Relaxed structures: Au3In2 with Pd on 6 of 12 Au sites

The cell and atoms relaxed within their starting symmetry. The learned potential PET-MAD chose the sites of any additives.

The crystal (Au6In8Pd6), relaxed in r2SCAN:
{"group": "C2/m", "cell": {"a": 11.118, "b": 8.582, "c": 9.683, "beta": 120.8}, "sites": [["Au", "4g", 0, 0.2495, 0], ["Au", "4i", 0.184, 0, 0.1806], ["Au", "4i", 0.2459, 0.5, 0.4963], ["In", "4i", 0.0825, 0.5, 0.849], ["In", "4i", 0.091, 0, 0.8482], ["In", "8j", 0.1552, 0.2411, 0.6441], ["Pd", "4i", 0.1769, 0.5, 0.1748], ["Pd", "8j", 0.0751, 0.2481, 0.3235]]}
